Relaxed structures: P63/mmc NbSe2(0001) on Cmcm CrB(010)

5 cells of NbSe2(0001) on 6 of CrB(010), with [1-100] along [100]; the film is strained by +0.3% and −3.2% in the plane and +1.2% along its normal. The learned potential PET-MAD placed the film on the substrate, for up to three pairs of terminations. DFT then relaxed up to 6 Å on each side of the interface, with the rest of the substrate held and the rest of the film rigid, and the same atoms of each slab alone.

The interface (36 B, 36 Cr, 10 Nb and 20 Se atoms), relaxed in r2SCAN+rVV10:
102
Lattice="0 5.8094 0 -8.6958 -2.9047 0 0 0 35.84" pbc="T T F"
Cr -6.523 -0.002 7.021
Cr -3.624 -0.002 7.021
Cr -0.726 -0.002 7.021
Cr -6.523 2.903 7.021
Cr -3.624 2.903 7.021
Cr -0.726 2.903 7.021
B -7.971 -1.455 7.451
B -5.072 -1.455 7.451
B -7.971 1.45 7.451
B -2.173 1.45 7.451
B -5.072 1.45 7.451
B -2.173 4.355 7.451
B -6.522 -1.452 8.537
B -6.522 1.452 8.537
B -3.623 1.452 8.537
B -0.725 1.452 8.537
B -3.623 4.357 8.537
B -0.725 4.357 8.537
Cr -7.97 0.002 9.183
Cr -5.072 0.002 9.183
Cr -2.173 0.002 9.183
Cr -7.97 2.907 9.183
Cr -5.072 2.907 9.183
Cr -2.173 2.907 9.183
Cr -6.521 -1.452 10.786
Cr -6.521 1.453 10.786
Cr -3.622 1.453 10.786
Cr -0.724 1.453 10.786
Cr -3.622 4.357 10.786
Cr -0.724 4.357 10.786
B -7.971 0 11.409
B -5.073 0 11.409
B -2.174 0 11.409
B -7.971 2.905 11.409
B -5.073 2.905 11.409
B -2.174 2.905 11.409
B -6.522 0 12.426
B -3.623 0 12.426
B -0.725 0 12.426
B -6.522 2.905 12.426
B -3.623 2.905 12.426
B -0.725 2.905 12.426
Cr -7.974 -1.45 13.056
Cr -5.072 -1.452 13.054
Cr -7.972 1.452 13.056
Cr -5.071 1.453 13.055
Cr -2.173 1.455 13.057
Cr -2.173 4.355 13.058
Cr -6.521 0.003 14.662
Cr -3.619 0.002 14.659
Cr -0.727 0.001 14.663
Cr -6.527 2.907 14.659
Cr -3.624 2.907 14.669
Cr -0.725 2.905 14.676
B -5.072 -1.451 15.324
B -7.972 -1.442 15.333
B -7.973 1.446 15.335
B -5.073 1.46 15.324
B -2.174 1.466 15.341
B -2.174 4.344 15.343
B -6.521 -1.454 16.326
B -3.625 1.441 16.328
B -0.725 1.437 16.332
B -6.522 1.465 16.328
B -3.624 4.377 16.331
B -0.725 4.378 16.336
Cr -7.982 0.001 16.916
Cr -5.106 0.008 16.857
Cr -2.184 0 16.854
Cr -7.947 2.907 16.854
Cr -5.045 2.913 16.878
Cr -2.174 2.9 16.948
Se -0.596 3.015 19.122
Se -2.315 0.024 19.22
Se -5.755 0.062 19.184
Se -7.586 2.937 19.208
Se -4.086 3.001 19.151
Nb -7.559 -0.888 20.838
Nb -2.32 2.018 20.846
Nb -4.057 -0.911 20.893
Nb -5.802 2.002 20.867
Nb -0.594 4.896 20.901
Se -5.821 0.05 22.516
Se -2.328 0.069 22.533
Se -4.061 2.939 22.524
Se -0.589 2.935 22.526
Se -7.539 2.971 22.517
Se -7.557 0.955 25.517
Se -4.079 0.955 25.517
Se -0.601 0.955 25.517
Se -5.818 3.859 25.517
Se -2.34 3.859 25.517
Nb -7.557 -1.001 27.183
Nb -4.079 -1.001 27.183
Nb -5.818 1.904 27.183
Nb -2.34 1.904 27.183
Nb -0.6 4.809 27.183
Se -7.56 0.951 28.869
Se -4.082 0.951 28.869
Se -0.603 0.951 28.869
Se -5.821 3.856 28.869
Se -2.342 3.856 28.869

The strained slab of P63/mmc NbSe2(0001) alone (10 Nb and 20 Se atoms), relaxed in r2SCAN+rVV10:
30
Lattice="0 5.8094 0 -8.6958 -2.9047 0 0 0 23.04" pbc="T T F"
Se -5.811 0.081 6.664
Se -2.333 0.082 6.666
Se -7.551 2.987 6.665
Se -4.074 2.986 6.663
Se -0.594 2.985 6.662
Nb -7.546 -0.857 8.354
Nb -4.067 -0.864 8.354
Nb -5.813 2.041 8.354
Nb -2.333 2.048 8.354
Nb -0.592 4.942 8.354
Se -5.811 0.083 10.026
Se -2.333 0.085 10.023
Se -7.552 2.989 10.024
Se -4.074 2.987 10.026
Se -0.594 2.987 10.027
Se -5.817 -1.891 12.994
Se -7.557 1.014 12.994
Se -4.078 1.014 12.994
Se -0.6 1.014 12.994
Se -2.339 3.918 12.994
Nb -7.556 -0.942 14.66
Nb -4.078 -0.942 14.66
Nb -5.817 1.963 14.66
Nb -2.339 1.963 14.66
Nb -0.599 4.867 14.66
Se -5.82 -1.895 16.347
Se -7.559 1.01 16.347
Se -4.081 1.01 16.347
Se -0.602 1.01 16.347
Se -2.342 3.915 16.347

The interface (36 B, 36 Cr, 10 Nb and 20 Se atoms), relaxed in r2SCAN+rVV10:
102
Lattice="0 5.8094 0 -8.6958 -2.9047 0 0 0 35.84" pbc="T T F"
B -6.52 0 6.886
B -3.621 0 6.886
B -0.722 0 6.886
B -6.52 2.905 6.886
B -3.621 2.905 6.886
B -0.722 2.905 6.886
Cr -7.969 -1.452 7.238
Cr -5.07 -1.452 7.238
Cr -7.969 1.452 7.238
Cr -5.07 1.452 7.238
Cr -2.172 1.452 7.238
Cr -2.172 4.357 7.238
Cr -6.522 -0.002 8.963
Cr -3.623 -0.002 8.963
Cr -0.725 -0.002 8.963
Cr -6.522 2.903 8.963
Cr -3.623 2.903 8.963
Cr -0.725 2.903 8.963
B -7.971 -1.454 9.515
B -5.073 -1.454 9.515
B -7.971 1.451 9.515
B -5.073 1.451 9.515
B -2.174 1.451 9.515
B -2.174 4.356 9.515
B -6.522 -1.453 10.572
B -6.522 1.452 10.572
B -3.624 1.452 10.572
B -0.725 1.452 10.572
B -3.624 4.357 10.572
B -0.725 4.357 10.572
Cr -7.971 0 11.19
Cr -5.073 0 11.19
Cr -2.174 0 11.19
Cr -7.971 2.905 11.19
Cr -5.073 2.905 11.19
Cr -2.174 2.905 11.19
Cr -6.524 -1.45 12.812
Cr -6.524 1.453 12.811
Cr -3.624 1.454 12.806
Cr -0.723 1.453 12.812
Cr -3.623 4.357 12.806
Cr -0.723 4.359 12.812
B -5.078 0 13.438
B -2.169 0.001 13.438
B -5.074 2.908 13.446
B -2.172 2.907 13.446
B -7.971 0.002 13.452
B -7.971 2.907 13.452
B -6.519 0.002 14.484
B -3.623 0.001 14.453
B -0.727 0.002 14.484
B -6.528 2.907 14.488
B -3.623 2.907 14.483
B -0.719 2.907 14.488
Cr -5.073 -1.449 15.048
Cr -5.073 1.453 15.042
Cr -2.173 1.453 15.043
Cr -2.173 4.361 15.048
Cr -7.97 -1.451 15.062
Cr -7.972 1.454 15.06
Cr -3.623 0.007 16.704
Cr -6.451 0.01 16.818
Cr -0.795 0.01 16.82
Cr -6.576 2.913 16.877
Cr -3.622 2.905 16.891
Cr -0.669 2.913 16.877
B -5.062 -1.458 17.129
B -7.972 -1.447 17.141
B -7.969 1.458 17.141
B -5.062 1.468 17.108
B -2.185 1.467 17.109
B -2.183 4.35 17.13
Se -5.49 -0.031 19.337
Se -1.744 -0.033 19.339
Se -7.008 2.862 19.412
Se -3.62 2.857 19.401
Se -0.228 2.861 19.412
Nb -3.618 -0.937 20.992
Nb -7.136 -0.993 21.09
Nb -5.33 1.88 21.087
Nb -1.907 1.881 21.087
Nb -0.097 4.816 21.09
Se -5.35 -0.072 22.715
Se -1.885 -0.072 22.715
Se -7.068 2.857 22.747
Se -3.618 2.912 22.704
Se -0.167 2.855 22.745
Se -7.117 0.852 25.707
Se -3.639 0.852 25.707
Se -0.16 0.852 25.707
Se -5.378 3.756 25.707
Se -1.899 3.756 25.707
Nb -7.116 -1.104 27.373
Nb -3.638 -1.104 27.373
Nb -5.377 1.801 27.373
Nb -1.899 1.801 27.373
Nb -0.16 4.706 27.373
Se -7.119 0.848 29.06
Se -3.641 0.848 29.06
Se -0.163 0.848 29.06
Se -5.38 3.753 29.06
Se -1.902 3.753 29.06
